Relaxed surfaces of MnHf2Hg2 (I4/mmm)

Miller indices refer to the conventional cell with roughly a = 3.2 Å, c = 18.5 Å. A slab's termination, or an adsorbate's site, needn't be the most stable one. Unless it was free, the lattice is the bulk crystal's, which may come from another functional.

A (001) slab (4 Hf, 4 Hg and 2 Mn atoms), relaxed in r2SCAN:
10
Lattice="3.1192 0 0 0 3.1192 0 0 0 32.3676" pbc="T T F"
Hg 0 0 7.56
Hf 1.56 1.56 9.721
Mn 0 0 11.255
Hf 1.56 1.56 12.807
Hg 0 0 15.031
Hg 1.56 1.56 17.336
Hf 0 0 19.561
Mn 1.56 1.56 21.113
Hf 0 0 22.646
Hg 1.56 1.56 24.807

A (107) slab (12 Hf, 12 Hg and 6 Mn atoms), relaxed in r2SCAN with the first 10 atoms held:
30
Lattice="3.1192 0 0 -1.5596 14.6934 0 0 0 26.8603" pbc="T T F"
Hg 0 6.008 11.675
Hf 1.56 8.657 12.286
Mn 0 10.846 12.386
Hf 1.56 13.036 12.486
Hg 1.56 0.991 13.097
Hg 0 3.69 13.763
Hf 1.56 6.339 14.374
Mn 0 8.529 14.474
Hf 1.56 10.718 14.574
Hg 0 13.367 15.185
Hg 0 11.135 7.482
Hf 0 2.97 8.245
Hf 1.56 13.7 8.171
Hg 1.56 5.704 8.469
Mn 1.56 1.016 8.635
Hg 0 8.37 9.42
Hf 1.56 11.04 10.149
Mn 0 13.204 10.347
Hf 0 0.801 10.614
Hg 1.56 3.461 10.844
Hg 0 1.22 16.017
Hf 1.56 3.881 16.246
Mn 0 6.171 16.514
Hf 1.56 8.335 16.711
Hg 0 11.005 17.44
Mn 0 3.666 18.226
Hg 1.56 13.671 18.391
Hf 1.56 1.711 18.615
Hf 1.56 5.675 18.689
Hg 0 8.24 19.378

A (103) slab (22 Hf, 22 Hg and 11 Mn atoms), relaxed in r2SCAN with the first 23 atoms held:
55
Lattice="3.1192 0 0 -1.5596 31.4577 0 0 0 26.7481" pbc="T T F"
Hf 0 10.667 11.447
Mn 0 19.528 11.4
Hf 0 28.39 11.354
Hg 0 2.45 11.733
Hg 1.56 25.76 12.043
Hf 1.56 17.543 12.329
Mn 1.56 8.682 12.376
Hf 0 31.278 12.422
Hg 0 23.061 12.708
Hg 0 14.913 13.019
Hf 0 6.697 13.304
Hf 1.56 20.431 13.397
Mn 1.56 29.293 13.351
Hg 1.56 12.214 13.683
Hg 1.56 4.067 13.994
Mn 0 18.446 14.326
Hf 0 27.307 14.279
Hf 0 9.584 14.373
Hg 0 1.368 14.658
Hg 1.56 24.678 14.969
Mn 1.56 7.599 15.301
Hf 1.56 16.461 15.254
Hf 0 30.195 15.348
Mn 1.56 31.343 7.832
Hg 1.56 6.102 8.206
Hg 0 3.31 8.28
Hf 0 29.494 8.466
Mn 0 20.51 8.741
Hg 1.56 26.794 8.969
Hf 1.56 18.666 9.408
Hg 0 24.059 9.433
Hf 1.56 0.924 9.463
Mn 1.56 9.717 9.738
Hg 0 15.945 9.923
Hf 0 7.842 10.278
Hg 1.56 13.162 10.41
Hf 1.56 21.557 10.38
Mn 1.56 30.348 10.518
Hg 1.56 5.139 11.11
Hg 0 22.096 15.725
Hf 0 5.585 16.161
Hg 0 13.721 16.346
Hf 1.56 19.502 16.259
Mn 1.56 28.173 16.335
Hg 1.56 11.094 16.883
Hf 0 8.514 17.125
Hg 1.56 3.122 17.182
Hf 0 26.21 17.164
Mn 0 17.529 17.299
Hg 0 0.352 17.718
Hf 1.56 15.668 18.097
Hf 0 29.175 18.109
Hg 1.56 23.822 18.251
Hg 0 21.143 18.744
Hf 1.56 18.555 19.069

A (3 0 13) slab (24 Hf, 24 Hg and 12 Mn atoms), relaxed in r2SCAN with the first 25 atoms held:
60
Lattice="3.1192 0 0 -1.5596 34.1279 0 0 0 27.0092" pbc="T T F"
Hf 1.56 22.254 11.42
Hf 0 7.17 11.67
Hg 1.56 4.461 11.898
Mn 0 20.139 11.994
Hg 0 1.688 12.09
Hf 0 33.107 12.319
Hf 1.56 18.024 12.568
Hg 0 15.314 12.797
Mn 1.56 30.992 12.893
Hg 1.56 12.542 12.989
Hf 0 9.832 13.217
Hf 0 28.877 13.467
Hg 1.56 26.168 13.696
Mn 1.56 7.717 13.792
Hg 0 23.395 13.888
Hf 1.56 20.686 14.116
Hf 0 5.602 14.366
Hg 1.56 2.893 14.595
Mn 0 18.571 14.691
Hg 0 0.12 14.786
Hf 0 31.539 15.015
Hf 1.56 16.456 15.265
Hg 0 13.746 15.494
Mn 1.56 29.424 15.589
Hg 1.56 10.974 15.685
Mn 1.56 34.094 7.841
Hf 0 32.176 8.139
Hg 1.56 29.541 8.188
Mn 1.56 10.692 8.708
Hg 0 3.276 8.999
Hg 1.56 6.021 9.048
Hf 0 8.773 9.029
Hf 1.56 0.695 9.625
Mn 0 21.589 9.586
Hg 1.56 14.091 9.946
Hf 1.56 19.647 9.857
Hg 0 16.886 9.951
Mn 1.56 32.579 10.293
Hf 0 11.47 10.481
Hg 0 24.873 10.764
Hf 0 30.459 10.781
Hg 1.56 27.661 10.871
Mn 1.56 9.254 11.185
Hf 0 8.334 15.883
Hf 0 27.337 16.112
Mn 1.56 6.111 16.529
Hg 0 21.957 16.742
Hg 1.56 24.726 16.716
Hf 1.56 19.213 16.798
Hf 0 4.033 17.006
Mn 0 16.905 17.39
Hg 1.56 1.42 17.571
Hf 0 30.065 17.55
Hg 1.56 32.73 17.613
Hf 1.56 14.805 17.877
Hf 0 6.806 18.424
Hg 1.56 9.453 18.517
Hg 0 12.227 18.492
Hf 1.56 17.503 19.292
Hg 0 20.049 19.381
